Relaxed structures: Fm-3m LaBi(100) on Fm-3m LaSb(100)

1 cell of LaBi(100) on 1 of LaSb(100), with [01-1] along [011]; the film is strained by −1.4% and −1.4% in the plane and +0.4% along its normal. The learned potential PET-MAD placed the film on the substrate, for up to three pairs of terminations. DFT then relaxed up to 6 Å on each side of the interface, with the rest of the substrate held and the rest of the film rigid, and the same atoms of each slab alone.

The interface (4 Bi, 8 La and 4 Sb atoms), relaxed in r2SCAN+rVV10:
16
Lattice="4.6235 0 0 0 4.6235 0 0 0 38.4" pbc="T T F"
Sb 4.62 0.015 7.675
La 2.312 2.329 7.836
La 0.005 0.013 10.964
Sb 2.307 2.323 10.994
Sb 0.001 0.01 14.234
La 2.313 2.322 14.251
La 0.001 0.008 17.494
Sb 2.314 2.319 17.52
Bi 0.004 0.004 20.808
La 2.316 2.316 20.793
La 0.005 0.001 24.123
Bi 2.318 2.313 24.137
Bi 0.004 4.622 27.434
La 2.319 2.312 27.478
La 0.006 0.007 30.653
Bi 2.317 2.316 30.78

The strained slab of Fm-3m LaBi(100) alone (4 Bi and 4 La atoms), relaxed in r2SCAN+rVV10:
8
Lattice="4.6235 0 0 0 4.6235 0 0 0 23.04" pbc="T T F"
Bi 0.021 4.596 6.481
La 2.332 2.283 6.639
Bi 2.333 2.282 9.892
La 0.021 4.593 9.853
La 2.337 2.278 13.212
Bi 0.022 4.588 13.167
La 0.024 4.597 16.386
Bi 2.335 2.281 16.514
